Relaxed structures: amorphous SiO2/HfO2 with an oxide layer of 50% Mo and 50% Sr

Each slab has the added oxide between SiO2 below and HfO2 above. Learned potentials melted, quenched and relaxed it. DFT then relaxed only its middle, for up to 12 steps.

A slab (Hf24Mo4O112Si24Sr4), relaxed in r2SCAN:
168
Lattice="10.5 0 0 0 10.5 0 0 0 30" pbc="T T F"
O 3.696 0.195 5.246
O 1.957 2.213 5.283
O 0.95 10.071 5.332
O 6.264 9.827 5.446
O 7.103 7.134 5.619
O 8.821 9.131 5.629
Si 2.177 0.62 5.706
O 6.562 4.452 5.714
O 9.173 5.46 5.709
O 1.336 4.87 5.8
O 0.394 7.495 5.96
Si 5.102 0.3 6.102
Si 2.313 3.588 6.15
O 3.919 3.954 6.058
Si 7.304 8.705 6.074
Si 10.387 9.056 6.117
O 5.554 1.892 6.222
Si 7.601 5.665 6.156
Si 0.138 5.901 6.31
Si 5.445 3.518 6.516
O 2.238 0.575 7.314
O 4.855 10.169 7.586
O 2.057 3.175 7.697
O 6.982 8.707 7.687
O 10.259 9.547 7.659
O 7.612 5.646 7.778
O 0.058 5.784 7.925
O 5.776 3.847 8.106
Si 1.889 1.726 8.382
O 4.657 7.613 8.491
Si 5.565 8.991 8.452
O 2.522 6.202 8.571
O 0.335 1.472 8.778
Si 6.919 4.729 8.91
Si 10.296 10.442 8.988
Si 1.1 5.695 9.189
Si 3.434 7.225 9.421
O 8.825 0.162 9.648
O 2.738 1.942 9.722
O 7.857 3.715 9.734
O 2.607 8.517 9.919
O 1.389 4.336 10.046
O 5.758 9.395 10.008
O 6.161 5.578 10.056
O 0.572 6.879 10.205
O 0.448 9.642 10.222
O 4.069 4.038 10.607
Si 2.612 3.305 10.668
Si 1.202 8.3 10.695
O 3.871 6.585 10.823
Si 4.88 5.349 11.04
Si 8.761 0.414 11.244
Si 7.778 3.362 11.317
O 8.698 2.027 11.367
Si 6.054 9.509 11.594
O 7.649 9.868 11.767
O 6.372 2.878 11.969
O 2.246 2.869 12.115
O 8.622 4.56 12.077
O 5.351 0.349 12.193
O 1.223 8.285 12.3
O 5.874 8.121 12.384
O 5.409 5.506 12.549
O 9.765 0.209 12.555
Sr 0.118 2.799 12.899
Si 5.826 1.694 13.042
O 10.092 6.545 13.38
Si 5.987 6.795 13.376
Si 8.86 5.431 13.497
O 7.333 1.19 13.681
O 7.568 6.371 13.739
Si 0.579 7.783 13.698
Mo 8.581 10.441 14.102
O 4.867 2.113 14.193
O 9.28 4.227 14.491
O 7.709 9.051 14.526
O 10.427 9.094 14.521
O 5.314 7.016 14.77
O 1.772 7.607 14.799
O 1.216 3.115 14.948
O 2.981 10.101 15.152
O 9.095 0.745 15.55
Mo 1.577 9.386 15.786
Sr 3.424 2.026 16.132
Mo 0.252 3.978 16.223
O 0.017 5.728 16.302
Sr 3.639 6.789 16.418
Sr 7.232 7.383 16.392
O 0.831 0.351 16.488
O 9.497 2.975 17.133
O 5.518 5.335 17.232
O 1.764 3.687 17.303
O 5.316 8.289 17.322
O 2.027 8.589 17.319
Hf 9.535 0.661 17.643
O 8.615 9.394 17.608
O 5.357 2.612 17.748
Mo 5.462 4.148 18.501
O 8.075 1.483 18.85
O 3.07 1.759 18.901
O 7.293 4.308 18.98
O 3.658 4.444 19.004
O 0.156 9.95 19.013
O 0.183 1.973 19.114
O 0.136 4.568 19.15
O 3.503 7.142 19.113
O 7.333 7.156 19.057
Hf 5.368 8.343 19.207
Hf 1.868 3.347 19.344
O 0.139 7.437 19.308
Hf 9.045 3.345 19.394
Hf 1.933 8.588 19.52
Hf 8.879 8.618 19.506
O 3.883 9.662 19.579
O 6.793 9.625 19.821
O 5.471 4.797 20.498
Hf 7.294 0.819 20.644
Hf 3.547 0.856 20.578
Hf 0.206 0.696 20.727
Hf 0.162 5.946 20.685
Hf 3.664 5.885 20.68
Hf 7.225 5.916 20.671
O 1.943 4.804 20.854
O 8.904 4.794 20.897
O 1.855 10.048 20.921
O 9 10.069 20.937
O 5.434 1.648 20.994
O 8.946 2.155 21.144
O 1.945 7.327 21.15
O 5.411 7.254 21.098
O 1.88 2.116 21.15
O 8.868 7.302 21.174
O 0.167 0.893 22.803
O 3.664 0.894 22.802
O 7.169 0.894 22.802
O 0.169 6.143 22.801
O 3.672 6.144 22.802
O 7.173 6.144 22.799
O 0.172 3.422 23.001
O 3.672 3.421 23.003
O 7.174 3.422 23
O 0.172 8.671 22.997
O 3.671 8.673 22.997
O 7.17 8.672 22.994
Hf 1.921 2.31 23.288
Hf 5.424 2.311 23.287
Hf 8.922 2.309 23.289
Hf 1.922 7.56 23.284
Hf 5.421 7.56 23.282
Hf 8.921 7.56 23.282
Hf 0.172 4.895 24.389
Hf 3.673 4.895 24.389
Hf 7.174 4.899 24.387
Hf 0.169 10.146 24.387
Hf 3.67 10.147 24.387
Hf 7.17 10.144 24.386
O 1.919 0.941 24.761
O 5.418 0.942 24.759
O 8.919 0.942 24.763
O 1.921 3.749 24.816
O 5.425 3.752 24.813
O 8.922 3.752 24.813
O 1.922 6.191 24.757
O 5.424 6.192 24.756
O 8.921 6.195 24.76
O 1.92 9 24.809
O 5.421 9 24.81
O 8.918 9.001 24.806

A slab (Hf24Mo4O112Si24Sr4), relaxed in r2SCAN:
168
Lattice="10.5 0 0 0 10.5 0 0 0 30" pbc="T T F"
O 8.274 3.358 5.292
O 6.327 1.685 5.373
O 5.627 4.313 5.607
O 10.084 5.055 5.701
O 4.597 10.316 5.733
O 1.891 0.118 5.832
Si 6.782 3.162 5.863
O 0.167 2.249 6.006
Si 9.652 3.538 6.148
O 9.786 10.264 6.133
O 1.067 7.062 6.154
O 9.02 7.674 6.173
O 7.184 9.766 6.235
Si 5.993 0.391 6.301
O 3.303 5.57 6.448
O 3.271 8.268 6.373
Si 0.534 0.724 6.535
Si 10.114 6.482 6.511
Si 3.222 9.884 6.453
Si 8.67 9.215 6.664
Si 4.653 4.762 6.873
Si 2.508 6.942 6.865
O 6.888 3.154 7.492
O 4.352 3.371 7.709
O 9.363 3.619 7.731
O 5.704 0.952 7.825
O 5.41 5.811 7.839
O 3.261 10.345 8.005
O 9.987 6.098 8.103
O 0.81 0.624 8.165
Si 5.638 2.513 8.298
O 8.748 9.251 8.285
O 2.224 7.022 8.458
Si 9.175 4.836 8.77
O 6.569 7.898 8.783
O 7.698 5.417 9.034
Si 6.348 6.304 9.039
Si 2.168 0.381 9.055
O 2.645 1.851 9.514
O 2.084 4.438 9.479
Si 7.66 8.93 9.488
Si 2.02 6.053 9.771
O 5.968 2.391 9.855
O 9.712 4.276 10.165
O 7.11 10.373 10.194
O 2.136 9.848 10.315
O 4.565 0.215 10.411
Si 2.404 3.14 10.445
O 5.715 6.266 10.512
Si 5.963 0.954 10.63
O 0.813 6.585 10.69
O 8.237 8.1 10.739
O 3.238 6.12 10.81
Si 3.506 9.811 11.188
O 1.12 2.839 11.357
O 3.769 3.241 11.377
Si 4.501 6.828 11.402
O 4.237 8.418 11.421
Si 10.159 3.601 11.595
O 5.856 1.561 12.182
O 9.125 2.609 12.229
Si 0.594 6.379 12.315
Si 8.269 7.749 12.347
Si 4.926 2.951 12.484
O 0.098 4.855 12.544
O 3.186 0.002 12.642
O 6.01 4.133 12.633
O 7.439 6.374 12.69
O 9.817 7.353 12.652
O 4.816 6.442 12.937
O 0.335 10.362 13.078
O 7.894 8.973 13.272
Sr 8.321 0.784 13.359
Si 6.192 5.595 13.36
O 1.693 6.848 13.374
Mo 1.825 0.054 13.892
O 4.167 2.84 13.94
O 2.048 1.624 14.744
O 6.114 5.547 14.939
O 2.171 9.207 14.914
Sr 10.421 7.741 14.989
Sr 3.597 7.066 15.102
O 2.724 4.78 15.465
Mo 3.164 3.05 15.559
O 9.873 5.356 15.663
O 10.304 10.207 15.656
O 7.757 0.606 15.864
O 4.471 2.775 16.636
Sr 7.691 5.139 16.581
Mo 8.934 10.178 16.723
O 1.734 2.976 16.812
Hf 0.881 5.094 16.803
O 1.575 6.973 16.808
O 8.508 8.426 16.857
O 4.953 7.645 17.328
O 9.462 0.599 18.212
O 9.917 6.074 18.297
O 2.751 9.216 18.494
O 10.194 3.239 18.649
O 6.998 3.643 18.58
O 6.847 6.329 18.614
O 6.789 1.096 18.708
O 3.352 1.326 18.68
O 1.559 4.873 18.718
Hf 1.58 7.664 18.8
O 10.3 8.716 18.792
Hf 1.815 2.683 18.912
O 6.808 8.754 18.902
O 3.633 3.763 19.045
Mo 5.281 7.448 19.005
Hf 8.6 7.551 19.04
Hf 5.105 2.304 19.091
O 3.435 6.829 19.083
Hf 8.476 2.271 19.15
O 1.265 0.976 20.015
Hf 10.363 4.949 20.115
Hf 3.11 10.293 20.08
Hf 6.892 4.886 20.263
Hf 3.072 5.229 20.307
Hf 10.279 10.144 20.274
Hf 6.76 10.252 20.268
O 5.168 6.01 20.379
O 4.894 8.737 20.444
O 4.997 0.766 20.466
O 8.606 6.105 20.471
O 1.318 6.367 20.542
O 8.562 0.859 20.589
O 5.472 3.391 20.74
O 8.584 3.577 20.71
O 8.573 8.816 20.695
O 1.524 8.977 20.726
O 1.545 3.63 20.762
O 3.316 4.72 22.364
O 6.817 4.724 22.365
O 10.308 4.724 22.366
O 3.316 9.968 22.359
O 6.817 9.972 22.361
O 10.307 9.973 22.36
O 3.319 2.193 22.555
O 6.821 2.195 22.561
O 10.318 2.197 22.558
O 3.318 7.442 22.557
O 6.818 7.445 22.561
O 10.317 7.445 22.559
Hf 1.569 3.308 22.847
Hf 5.069 3.309 22.846
Hf 8.568 3.313 22.849
Hf 1.569 8.557 22.843
Hf 5.07 8.558 22.844
Hf 8.568 8.562 22.846
Hf 3.319 0.721 23.942
Hf 6.819 0.722 23.946
Hf 10.317 0.723 23.945
Hf 3.318 5.972 23.947
Hf 10.317 5.974 23.95
Hf 6.819 5.973 23.95
O 1.567 4.678 24.318
O 5.068 4.678 24.32
O 8.566 4.68 24.328
O 1.566 9.927 24.312
O 5.068 9.927 24.315
O 8.567 9.929 24.322
O 1.57 1.868 24.371
O 5.068 1.868 24.372
O 8.57 1.87 24.373
O 1.569 7.12 24.372
O 5.068 7.12 24.374
O 8.57 7.121 24.375

A slab (Hf24Mo4O112Si24Sr4), relaxed in r2SCAN:
168
Lattice="10.5 0 0 0 10.5 0 0 0 30" pbc="T T F"
O 10.432 10.447 5.073
O 2.629 0.649 5.173
O 0.204 5.222 5.171
O 7.85 9.579 5.196
O 2.8 4.302 5.29
O 0.784 2.546 5.351
O 5.471 4.987 5.402
O 8.093 5.905 5.362
O 9.876 7.841 5.524
O 6.049 7.687 5.555
O 5.212 10.276 5.569
Si 1.084 0.961 5.654
Si 1.238 4.073 5.752
Si 9.383 9.387 5.766
O 4.524 2.376 5.886
Si 6.55 6.152 5.869
Si 9.622 6.257 5.871
Si 4.026 0.804 6.042
Si 4.257 4.004 5.985
Si 6.425 9.243 5.954
O 1.032 0.646 7.242
O 1.184 4.244 7.364
O 9.28 9.691 7.371
O 4.113 4.438 7.543
O 6.723 6.075 7.463
O 9.85 6.064 7.49
O 3.598 0.367 7.575
O 6.734 9.429 7.556
Si 8.024 10.09 8.319
Si 2.177 0.593 8.364
O 7.815 1.216 8.41
Si 0.467 5.274 8.384
O 5.628 2.714 8.689
Si 4.704 4.03 8.971
Si 6.616 6.287 9.011
O 1.614 6.207 9.107
O 2.321 1.849 9.376
Si 6.982 2.186 9.4
O 1.7 9.908 9.37
O 8.122 6.108 9.523
O 7.995 3.4 9.622
O 10.234 4.559 9.639
O 5.714 5.099 9.619
O 5.947 7.621 9.597
O 8.161 9.379 9.734
O 3.497 3.956 10.02
Si 8.709 4.729 10.102
Si 2.143 6.634 10.608
Si 2.863 2.614 10.695
O 3.765 6.809 10.782
O 6.639 1.573 10.865
Si 1.282 9.617 10.94
Si 5.225 7.426 11.043
O 1.444 8.002 11.055
Si 8.726 9.148 11.23
O 10.16 9.876 11.25
O 4.131 2.009 11.489
O 8.802 7.579 11.633
O 1.689 2.986 11.736
O 8.399 4.905 11.685
O 1.718 5.57 11.713
O 5.068 8.877 11.736
O 6.324 6.611 12.009
O 2.124 10.382 12.024
Si 5.602 1.86 12.124
O 7.574 9.784 12.201
Si 7.936 6.373 12.278
Si 1.457 4.316 12.671
Si 6.109 9.532 12.848
O 5.443 0.51 13.065
O 6.245 2.881 13.159
O 10.452 4.332 13.222
Sr 8.736 2.672 13.262
O 2.525 4.298 13.906
O 8.286 6.237 13.852
Sr 3.193 9.472 13.861
O 5.853 8.76 14.193
O 9.127 9.439 14.203
O 0.794 6.492 14.51
Mo 9.877 5.558 14.914
O 4.079 6.035 15.189
O 9.803 1.419 15.334
O 8.925 3.936 15.298
Sr 6.406 6.886 15.445
Sr 5.5 2.029 15.485
Mo 2.7 5.069 15.67
Mo 9.16 10.206 15.702
O 3.785 0.237 15.838
O 0.736 4.364 15.764
O 7.471 0.562 16.195
O 6.308 4.232 16.448
O 9.261 6.397 16.378
O 0.175 9.66 16.475
O 3.283 3.708 16.62
Hf 10.178 2.944 16.749
O 2.086 6.294 16.898
O 8.144 8.818 16.855
O 8.407 3.224 17.732
Hf 3.928 10.256 17.669
O 1.005 1.577 17.764
O 6.835 6.351 17.776
Mo 7.168 4.534 17.939
O 5.431 8.966 17.987
O 5.586 1.093 18.1
Hf 7.175 10.262 18.104
Hf 8.716 7.416 18.248
O 0.507 4.042 18.302
O 2.437 8.997 18.284
O 9.146 0.364 18.5
Hf 0.692 10.08 18.496
O 0.073 8.027 18.594
Hf 1.983 6.903 18.811
Hf 2.242 2.96 18.935
O 2.854 4.929 19.04
O 8.727 5.513 19.022
O 3.244 1.087 19.065
O 6.037 3.93 19.209
O 7.546 8.6 19.428
O 3.874 7.047 19.605
Hf 5.524 8.118 19.962
Hf 5.06 1.479 20.102
Hf 10.142 4.543 20.073
Hf 4.544 5.058 20.173
O 7.136 0.845 20.321
Hf 9.096 1.135 20.399
O 8.917 3.009 20.357
O 3.917 3.109 20.35
O 0.886 6.246 20.393
O 1.09 3.004 20.537
O 0.422 10.34 20.452
O 6.215 6.352 20.638
O 5.066 10.007 20.594
O 4.925 8.13 22.065
O 10.119 4.793 22.17
O 4.733 4.99 22.162
O 4.886 1.34 22.337
O 10.031 1.251 22.254
O 2.152 4.843 22.339
O 10.111 8.239 22.306
O 2.074 8.305 22.28
O 2.091 1.187 22.425
Hf 1.251 3.051 22.567
O 7.346 4.544 22.629
Hf 1.045 6.506 22.586
Hf 0.963 10.002 22.65
Hf 6.078 10 22.573
Hf 6.287 6.37 22.756
O 7.322 8.396 22.8
O 7.397 0.912 23.225
Hf 6.199 2.849 23.715
Hf 3.561 8.278 23.694
Hf 8.925 4.729 23.813
Hf 3.681 4.979 23.848
Hf 3.613 1.092 23.947
Hf 9.158 1.392 23.946
Hf 8.983 8.071 23.851
O 2.837 3.056 24.017
O 10.422 3.055 24.093
O 4.91 6.808 24.131
O 4.856 9.815 24.143
O 10.231 6.481 24.155
O 2.418 6.596 24.184
O 7.791 6.422 24.274
O 2.307 9.939 24.256
O 9.83 9.966 24.299
O 5.37 4.335 24.635
O 8.009 3.002 24.655
O 5.139 1.782 24.955

A slab (Hf24Mo4O112Si24Sr4), relaxed in r2SCAN:
168
Lattice="10.5 0 0 0 10.5 0 0 0 30" pbc="T T F"
O 8.019 7.15 5.207
O 6.321 9.27 5.313
O 5.318 6.712 5.459
O 4.869 4.063 5.6
O 8.17 0.663 5.663
O 5.598 1.404 5.835
Si 6.573 7.713 5.785
O 0.346 6.641 5.855
O 3.066 2.214 6.013
Si 6.651 0.181 6.099
O 2.818 5.676 6.106
Si 4.449 5.534 6.2
Si 9.285 6.987 6.246
O 0.367 1.914 6.251
Si 4.62 2.615 6.332
O 8.524 3.012 6.432
Si 9.27 1.555 6.528
O 1.88 10.378 6.578
Si 1.857 1.486 6.81
Si 1.638 6.504 6.856
O 9.398 8.479 6.898
O 8.886 5.684 7.128
O 2.342 7.92 7.176
O 6.735 7.722 7.405
Si 8.494 4.187 7.545
O 6.513 10.289 7.698
O 4.791 5.529 7.795
Si 1.972 9.331 7.811
O 9.37 0.597 7.851
O 4.869 2.918 7.934
O 7.057 4.287 8.245
Si 9.541 9.507 8.154
O 1.124 5.967 8.323
O 2.27 1.735 8.398
Si 6.81 8.898 8.515
O 9.59 3.572 8.572
Si 5.484 4.293 8.589
O 0.569 9.319 8.648
O 3.149 9.835 8.803
O 8.329 8.997 9.131
Si 2.867 0.766 9.591
O 5.839 8.576 9.772
Si 1.062 5.996 9.941
Si 9.677 3.832 10.13
O 5.368 4.54 10.133
O 4.242 1.294 10.323
O 10.049 5.431 10.327
O 1.313 7.475 10.535
Sr 7.125 5.981 10.641
O 1.764 0.503 10.719
O 8.176 3.62 10.659
O 2.066 5 10.771
O 0.165 2.842 10.892
Si 5.271 8.608 11.346
O 3.692 8.243 11.377
Si 5.068 1.23 11.726
O 9.758 10.242 11.675
Si 0.779 0.034 11.941
O 6.562 1.937 11.926
Si 2.183 7.912 11.863
O 5.495 10.148 11.925
Si 7.61 3.208 12.139
O 6.135 7.556 12.161
Si 2.116 4.996 12.415
Si 0.1 2.722 12.527
O 1.55 9.209 12.576
O 7.038 4.559 12.693
O 2.1 6.577 12.829
O 4.124 1.802 12.914
O 8.991 2.653 12.896
O 0.849 1.366 12.972
O 0.869 4.098 13.003
O 3.476 4.367 13.059
Sr 7.976 10.366 13.208
Si 3.833 3.021 13.949
Sr 5.751 5.86 14.111
O 5.162 3.422 14.778
O 4.098 7.682 14.783
O 6.71 8.771 14.783
O 7.477 1.741 14.999
O 2.664 2.722 15.025
O 9.722 9.824 14.972
O 4.582 10.422 15.163
O 7.303 4.501 15.603
Mo 5.191 8.704 15.651
Mo 6.691 2.928 15.95
O 0.136 3.729 15.981
O 2.413 5.334 16.191
O 1.682 10.193 16.425
Mo 1.734 3.763 16.49
Mo 10.377 10.165 16.516
Hf 3.629 0.603 16.758
O 5.831 7.369 16.861
O 5.219 1.954 16.989
O 9.595 1.116 17.151
O 2.389 2.119 17.355
O 4.22 9.256 17.376
Sr 2.313 7.507 17.627
O 10.08 8.768 17.619
O 7.439 2.857 17.678
O 1.478 4.061 18.421
O 7.625 6.035 18.829
O 0.398 6.46 18.777
Hf 5.905 7.231 18.84
O 7.413 0.665 18.876
O 3.931 0.832 18.918
O 4.074 6.347 18.862
O 7.499 8.56 18.889
Hf 5.791 2.013 18.998
Hf 8.98 2.045 19.046
Hf 9.21 7.448 19.102
O 0.505 1.34 19.24
Hf 2.389 2.361 19.379
O 4.324 3.388 19.434
O 2.132 9.152 19.825
O 9.511 3.827 19.879
O 7.1 3.048 20.121
Hf 0.652 5.082 20.228
O 5.46 8.74 20.258
Hf 3.86 5.112 20.411
O 9.471 8.954 20.414
Hf 7.411 9.929 20.387
Hf 3.899 9.978 20.43
Hf 7.71 4.851 20.454
Hf 0.56 10.242 20.454
O 5.699 0.793 20.833
O 9.086 0.936 20.837
O 2.168 3.772 20.773
O 5.824 5.885 20.791
O 9.303 6.221 20.878
O 2.242 6.277 20.924
O 2.332 0.935 20.97
O 0.507 4.997 22.54
O 4.002 4.999 22.543
O 7.512 5.001 22.542
O 0.502 10.248 22.535
O 4.012 10.25 22.536
O 7.507 10.251 22.535
O 0.511 2.277 22.723
O 4.005 2.277 22.729
O 7.508 2.277 22.729
O 0.508 7.523 22.733
O 4.007 7.525 22.731
O 7.505 7.526 22.731
Hf 2.257 1.159 23.014
Hf 5.757 1.16 23.017
Hf 9.259 1.158 23.016
Hf 2.257 6.406 23.026
Hf 5.756 6.409 23.023
Hf 9.256 6.407 23.025
Hf 0.509 3.741 24.121
Hf 4.006 3.742 24.124
Hf 7.51 3.742 24.122
Hf 0.507 8.992 24.12
Hf 4.008 8.994 24.119
Hf 7.507 8.997 24.12
O 2.257 2.589 24.549
O 5.757 2.595 24.545
O 9.261 2.592 24.542
O 2.253 5.033 24.499
O 5.757 5.036 24.494
O 9.261 5.035 24.5
O 5.755 7.846 24.549
O 9.255 7.845 24.548
O 2.255 10.283 24.482
O 5.759 10.289 24.491
O 9.256 10.287 24.491
O 2.259 7.843 24.551

A slab (Hf24Mo4O112Si24Sr4), relaxed in r2SCAN:
168
Lattice="10.5 0 0 0 10.5 0 0 0 30" pbc="T T F"
O 5.676 0.878 5.184
O 5.989 3.707 5.316
O 4.788 8.552 5.4
O 7.83 5.786 5.592
O 5.156 6.067 5.947
O -0.001 6.681 6.039
Si 5.198 10.013 6.003
Si 5.959 2.256 6.066
Si 6.423 5.077 6.092
O 2.629 6.923 6.079
Si 4.192 7.309 6.306
Si 8.938 6.659 6.447
O 8.448 8.192 6.44
O 2.158 2.069 6.461
O 1.403 4.589 6.456
O 8.978 0.225 6.675
O 7.445 2.252 6.69
O 3.774 10.405 6.672
Si 1.363 6.176 6.779
O 10.113 2.678 6.982
O 6.44 9.789 7.024
Si 1.163 3.161 7.142
O 4.737 2.256 7.167
Si 8.029 9.513 7.232
Si 3.377 1.341 7.256
Si 8.837 1.728 7.287
O 6.666 4.734 7.686
O 4.245 7.67 7.904
O 8.926 6.031 7.957
O 1.363 6.406 8.407
O 6.693 7.176 8.527
Si 7.486 5.762 8.641
O 1.645 3.34 8.698
O 2.813 1.052 8.754
O 8.263 9.516 8.843
O 8.643 1.626 8.895
Si 5.213 7.354 9.144
Si 2.386 2.297 9.701
Si 8.432 0.281 9.846
O 4.766 6.1 10.045
Si 1.03 6.599 9.967
O 5.178 8.689 10.069
O 3.623 3.189 10.198
O 7.726 5.415 10.196
O 0.652 8.144 10.34
O 10.313 5.646 10.447
O 7.178 0.742 10.754
O 2.281 6.133 10.854
O 9.544 10.217 10.947
O 1.726 1.592 11.021
Si 8.908 5.998 11.163
O 5.884 3.012 11.331
Si 3.794 6.154 11.36
O 8.84 7.612 11.391
Si 10.075 8.701 11.442
Si 4.333 3.306 11.64
Si 4.678 8.998 11.571
O 3.598 10.202 11.559
Si 6.899 1.892 11.859
O 4.065 7.57 12.133
Si 2.717 0.915 12.202
O 8.341 2.637 12.184
O 4.08 4.805 12.204
O 5.909 9.366 12.52
O 3.682 2.181 12.615
O 8.82 5.243 12.578
O 0.162 8.869 12.928
O 6.371 1.246 13.223
Si 8.354 3.881 13.293
O 1.819 0.415 13.396
Sr 10.025 1.038 13.36
O 6.84 3.981 13.816
O 5.45 6.108 14.141
Mo 6.482 10.081 14.204
O 2.455 7.209 14.405
O 8.206 10.105 14.365
O 9.341 3.414 14.466
Hf 1.469 8.96 14.592
O 6.134 8.468 14.87
O 3.46 9.501 14.968
Hf 4.264 7.496 15.084
Mo 5.89 4.764 15.251
O 4.756 3.467 15.379
O 0.172 0.034 15.484
O 5.852 0.38 15.736
O 7.389 4.806 16.258
O 0.844 8.103 16.329
Sr 2.545 3.816 16.442
O 0.435 2.481 16.48
O 4.554 5.899 16.464
Hf 9.279 3.68 16.555
Hf 4.126 10.396 16.729
O 2.35 0.756 16.801
Si 0.74 0.887 16.76
O 10.474 5.283 16.869
O 4.409 8.397 16.993
Sr 8.489 10.14 16.983
O 8.015 2.088 17.052
O 4.484 1.919 17.635
Hf 0.705 6.863 17.827
O 0.007 0.368 18.084
O 2.41 5.645 18.063
Hf 4.028 6.857 18.257
O 9.15 7.589 18.341
O 6.734 8.949 18.455
O 9.097 3.665 18.677
O 2.414 8.057 18.739
O 2.628 3.235 18.812
O 5.949 3.846 18.758
Hf 7.392 2.472 18.918
O 6.056 6.587 18.886
O 4.331 10.325 18.854
Mo 3.89 1.927 19.308
Mo 7.629 7.574 19.261
O 7.773 0.587 19.557
O 0.544 5.884 19.83
O 2.48 0.967 20.001
O 5.549 1.552 20.14
Hf 2.325 4.725 20.133
O 4.031 5.896 20.134
Hf 2.611 9.414 20.197
Hf 6.016 10.09 20.177
Hf 9.556 4.655 20.35
Hf 5.888 4.963 20.305
O 7.889 6.014 20.324
Sr 10.192 0.713 20.405
O 4.116 3.438 20.741
O 0.678 3.464 20.807
O 7.722 3.466 20.799
O 7.603 8.623 20.752
O 4.428 8.765 20.819
O 0.82 8.985 20.817
O 2.51 4.721 22.434
O 6.008 4.724 22.434
O 9.501 4.725 22.435
O 2.509 9.971 22.435
O 6.009 9.975 22.436
O 9.502 9.976 22.436
O 2.514 2.195 22.627
O 6.014 2.198 22.632
O 9.513 2.199 22.632
O 2.514 7.446 22.628
O 6.014 7.448 22.633
O 9.512 7.45 22.632
Hf 0.763 3.312 22.919
Hf 4.263 3.313 22.919
Hf 7.762 3.315 22.922
Hf 0.764 8.562 22.919
Hf 4.265 8.562 22.92
Hf 7.762 8.565 22.924
Hf 2.514 0.726 24.019
Hf 6.013 0.727 24.022
Hf 9.512 0.729 24.021
Hf 2.514 5.975 24.017
Hf 6.014 5.975 24.021
Hf 9.512 5.978 24.02
O 0.766 1.874 24.445
O 4.261 1.874 24.446
O 7.764 1.877 24.447
O 0.76 4.683 24.387
O 4.263 4.681 24.39
O 7.758 4.685 24.394
O 0.766 7.123 24.445
O 4.263 7.123 24.446
O 7.765 7.126 24.448
O 0.76 9.933 24.389
O 4.264 9.932 24.392
O 7.759 9.936 24.396
